Relaxed structures: Pm-3m Na3OCl(110) on P42/mnm SnO2(110)

3 cells of Na3OCl(110) on 4 of SnO2(110), with [1-10] along [001]; the film is strained by +2.2% and +1.1% in the plane and −1.1% along its normal. The learned potential PET-MAD placed the film on the substrate, for up to three pairs of terminations. DFT then relaxed up to 6 Å on each side of the interface, with the rest of the substrate held and the rest of the film rigid, and the same atoms of each slab alone.

The interface (18 Cl, 54 Na, 114 O and 48 Sn atoms), relaxed in r2SCAN+rVV10:
234
Lattice="6.4097 0 0 0 13.4405 0 0 0 51.84" pbc="T T F"
O 3.204 0 6.566
O 6.409 0 6.566
O 3.204 6.721 6.566
O 6.409 6.721 6.566
O 1.602 2.111 7.739
O 4.807 2.111 7.739
O 1.602 4.6 7.736
O 4.806 4.6 7.736
Sn 1.602 6.716 7.731
Sn 4.807 6.716 7.731
O 1.602 8.831 7.739
O 4.807 8.831 7.739
O 1.602 11.32 7.736
O 4.806 11.32 7.736
Sn 1.602 13.437 7.731
Sn 4.807 13.437 7.731
Sn 3.204 3.356 8.001
Sn 6.409 3.356 8.001
Sn 3.204 10.076 8.001
Sn 6.409 10.076 8.001
O 0.001 6.716 9.179
O 3.206 6.716 9.179
O 0.001 13.437 9.179
O 3.206 13.437 9.179
O -0.001 3.359 9.994
O 3.204 3.359 9.994
O -0.001 10.08 9.994
O 3.204 10.08 9.994
Sn 0 6.718 11.225
Sn 3.205 6.718 11.225
Sn 0 13.438 11.225
Sn 3.205 13.438 11.225
O 1.603 1.313 11.272
O 4.807 1.313 11.272
Sn 1.602 3.358 11.314
Sn 4.807 3.358 11.314
O 1.602 5.403 11.273
O 4.807 5.403 11.273
O 1.603 8.033 11.272
O 4.807 8.033 11.272
Sn 1.602 10.078 11.314
Sn 4.807 10.078 11.314
O 1.602 12.123 11.273
O 4.807 12.123 11.273
O 0 3.36 12.571
O 3.205 3.36 12.571
O 0 10.08 12.571
O 3.205 10.08 12.571
O 0 0 13.319
O 3.205 0 13.319
O 0 6.72 13.319
O 3.205 6.72 13.319
Sn 1.602 0 14.625
Sn 4.807 0 14.625
O 1.602 2.054 14.625
O 4.807 2.054 14.625
Sn 0 3.36 14.625
Sn 3.205 3.36 14.625
O 1.602 4.666 14.625
O 4.807 4.666 14.625
Sn 1.602 6.72 14.625
Sn 4.807 6.72 14.625
O 1.602 8.774 14.625
O 4.807 8.774 14.625
Sn 0 10.08 14.625
Sn 3.205 10.08 14.625
O 1.602 11.386 14.625
O 4.807 11.386 14.625
O 0 0 15.931
O 3.205 0 15.931
O 0 6.72 15.931
O 3.205 6.72 15.931
O 0 3.36 16.679
O 3.205 3.36 16.679
O 0 10.08 16.679
O 3.205 10.08 16.679
Sn 0 0 17.985
Sn 3.205 0 17.985
O 1.602 1.306 17.985
O 4.807 1.306 17.985
Sn 1.602 3.36 17.985
Sn 4.807 3.36 17.985
O 1.602 5.414 17.985
O 4.807 5.414 17.985
Sn 0 6.72 17.985
Sn 3.205 6.72 17.985
O 1.602 8.026 17.985
O 4.807 8.026 17.985
Sn 1.602 10.08 17.985
Sn 4.807 10.08 17.985
O 1.602 12.134 17.985
O 4.807 12.134 17.985
O 0 3.36 19.291
O 3.205 3.36 19.291
O 0 10.08 19.291
O 3.205 10.08 19.291
O 0 0 20.039
O 3.205 0 20.039
O 0 6.72 20.039
O 3.205 6.72 20.039
Sn 1.602 0.005 21.304
Sn 1.603 6.718 21.304
Sn 4.807 6.727 21.303
O 1.599 8.76 21.339
O 1.599 11.403 21.338
Sn 4.807 13.436 21.303
O 4.809 2.046 21.362
O 1.608 2.05 21.36
Sn 0.003 3.361 21.364
Sn 3.21 3.361 21.37
O 1.608 4.672 21.359
O 4.809 4.676 21.361
O 4.806 8.77 21.366
Sn 0.004 10.082 21.367
Sn 3.196 10.082 21.37
O 4.806 11.393 21.365
O 3.205 0.012 22.64
O 6.408 0.014 22.638
O 3.205 6.711 22.64
O 6.408 6.709 22.637
O 0.01 3.363 23.422
O 3.234 3.363 23.444
O 0.032 10.084 23.419
O 3.156 10.084 23.417
Sn 0.002 6.729 24.631
Sn 3.194 6.733 24.636
Sn 0.002 13.438 24.632
Sn 3.195 13.436 24.635
Sn 4.8 10.084 24.73
O 1.602 1.278 24.813
Sn 1.63 3.364 24.843
Sn 4.849 3.364 24.796
O 1.602 5.449 24.813
O 4.805 7.984 24.796
O 4.804 12.184 24.8
Sn 1.577 10.085 24.921
O 4.812 1.253 25.024
O 4.813 5.475 25.025
O 1.59 7.978 24.958
O 1.591 12.191 24.96
O 3.248 10.08 26.02
O 6.327 10.084 26.049
O 0.024 3.364 26.061
O 3.263 3.365 26.085
Na 4.373 1.635 27.495
Na 4.371 5.105 27.492
Na 4.592 10.098 27.826
Na 1.863 3.373 28.091
Na 2.252 7.904 28.381
Na 2.254 12.291 28.396
O 2.539 1.122 28.631
O 2.539 5.629 28.623
Cl 5.69 7.698 28.831
Cl 5.694 12.498 28.823
O 2.58 10.097 28.943
Cl 5.622 3.375 29.187
Na 0.636 10.097 30.013
Na 0.767 1.143 30.069
Na 0.767 5.609 30.065
Na 3.964 1.159 30.4
Na 3.965 5.598 30.396
Na 3.797 10.08 30.699
Na 5.778 7.848 31.791
Na 5.761 12.34 31.788
O 5.738 1.127 31.875
Na 5.774 3.375 31.915
O 5.738 5.622 31.874
O 5.724 10.094 31.853
Cl 2.547 3.375 32.022
Cl 2.566 7.821 32.034
Cl 2.575 12.365 32.033
Na 0.944 1.134 33.442
Na 4.149 1.134 33.443
Na 0.944 5.614 33.442
Na 4.149 5.614 33.443
Na 0.944 10.094 33.442
Na 4.149 10.094 33.443
O 2.546 1.135 34.993
Na 2.544 3.375 34.993
Cl 5.75 3.375 34.994
O 2.546 5.615 34.993
Na 2.544 7.856 34.993
Cl 5.75 7.855 34.994
O 2.546 10.095 34.993
Na 2.544 12.336 34.993
Cl 5.75 12.336 34.994
Na 0.944 1.134 36.544
Na 4.149 1.134 36.543
Na 0.944 5.614 36.544
Na 4.149 5.614 36.543
Na 0.944 10.094 36.544
Na 4.149 10.094 36.543
O 5.751 1.135 38.094
Cl 2.545 3.375 38.095
Na 5.749 3.375 38.094
O 5.751 5.615 38.094
Cl 2.545 7.855 38.095
Na 5.749 7.856 38.094
O 5.751 10.095 38.094
Cl 2.545 12.336 38.095
Na 5.749 12.336 38.094
Na 0.944 1.134 39.644
Na 4.149 1.134 39.645
Na 0.944 5.614 39.644
Na 4.149 5.614 39.645
Na 0.944 10.094 39.644
Na 4.149 10.094 39.645
Cl 5.721 3.381 41.137
Cl 5.721 7.861 41.137
Cl 5.721 12.342 41.137
O 2.522 1.139 41.226
Na 2.568 3.38 41.214
O 2.522 5.619 41.226
Na 2.568 7.86 41.214
O 2.522 10.1 41.226
Na 2.568 12.34 41.214
Na 0.647 1.133 42.462
Na 0.647 5.613 42.462
Na 0.647 10.093 42.462
Na 3.944 1.145 42.989
Na 3.944 5.625 42.989
Na 3.944 10.105 42.989
O 5.812 1.145 44.28
Cl 2.561 3.39 44.304
O 5.812 5.625 44.28
Cl 2.561 7.87 44.304
O 5.812 10.105 44.28
Cl 2.561 12.35 44.304
Na 5.459 3.387 44.415
Na 5.459 7.867 44.415
Na 5.459 12.348 44.415
Na 1.294 1.15 45.302
Na 1.294 5.631 45.302
Na 1.294 10.111 45.302

The strained slab of Pm-3m Na3OCl(110) alone (18 Cl, 54 Na and 18 O atoms), relaxed in r2SCAN+rVV10:
90
Lattice="6.4097 0 0 0 13.4405 0 0 0 30.72" pbc="T T F"
Na 4.522 1.152 6.61
Na 4.525 5.623 6.605
Na 4.521 10.102 6.614
Na 2.275 3.386 7.474
Na 2.269 7.86 7.459
Na 2.278 12.344 7.468
O 2.624 1.146 7.623
Cl 5.796 3.387 7.597
O 2.627 5.624 7.617
Cl 5.791 7.862 7.599
O 2.622 10.1 7.621
Cl 5.788 12.348 7.593
Na 0.75 1.147 8.906
Na 0.772 5.62 8.922
Na 0.757 10.098 8.908
Na 3.856 1.139 9.446
Na 3.878 5.632 9.432
Na 3.859 10.094 9.444
O 5.74 1.141 10.671
Na 5.787 3.382 10.674
O 5.743 5.62 10.673
Na 5.801 7.859 10.684
O 5.74 10.098 10.67
Na 5.796 12.338 10.672
Cl 2.528 3.4 10.765
Cl 2.528 7.856 10.774
Cl 2.528 12.337 10.778
Na 0.959 1.133 12.254
Na 4.163 1.133 12.255
Na 0.959 5.613 12.254
Na 4.163 5.613 12.255
Na 0.959 10.093 12.254
Na 4.163 10.093 12.255
O 2.561 1.133 13.806
Na 2.559 3.374 13.806
Cl 5.764 3.374 13.806
O 2.561 5.613 13.806
Na 2.559 7.854 13.806
Cl 5.764 7.854 13.806
O 2.561 10.094 13.806
Na 2.559 12.334 13.806
Cl 5.764 12.334 13.806
Na 0.959 1.133 15.356
Na 4.163 1.133 15.356
Na 0.959 5.613 15.356
Na 4.163 5.613 15.356
Na 0.959 10.093 15.356
Na 4.163 10.093 15.356
O 5.766 1.133 16.907
Cl 2.56 3.374 16.907
Na 5.763 3.374 16.907
O 5.766 5.613 16.907
Cl 2.56 7.854 16.907
Na 5.763 7.854 16.907
O 5.766 10.094 16.907
Cl 2.56 12.334 16.907
Na 5.763 12.334 16.907
Na 0.959 1.133 18.457
Na 4.163 1.133 18.458
Na 0.959 5.613 18.457
Na 4.163 5.613 18.458
Na 0.959 10.093 18.457
Na 4.163 10.093 18.458
O 2.537 1.138 20.039
Na 2.583 3.379 20.026
Cl 5.736 3.38 19.95
O 2.537 5.618 20.039
Na 2.583 7.859 20.026
Cl 5.736 7.86 19.95
O 2.537 10.098 20.039
Na 2.583 12.339 20.026
Cl 5.736 12.34 19.95
Na 0.662 1.132 21.275
Na 0.662 5.612 21.275
Na 0.662 10.092 21.275
Na 3.959 1.143 21.802
Na 3.959 5.623 21.802
Na 3.959 10.104 21.802
O 5.827 1.144 23.093
Cl 2.576 3.389 23.117
O 5.827 5.624 23.093
Cl 2.576 7.869 23.117
O 5.827 10.104 23.093
Cl 2.576 12.349 23.117
Na 5.474 3.386 23.227
Na 5.474 7.866 23.227
Na 5.474 12.346 23.227
Na 1.308 1.149 24.115
Na 1.308 5.629 24.115
Na 1.308 10.11 24.115
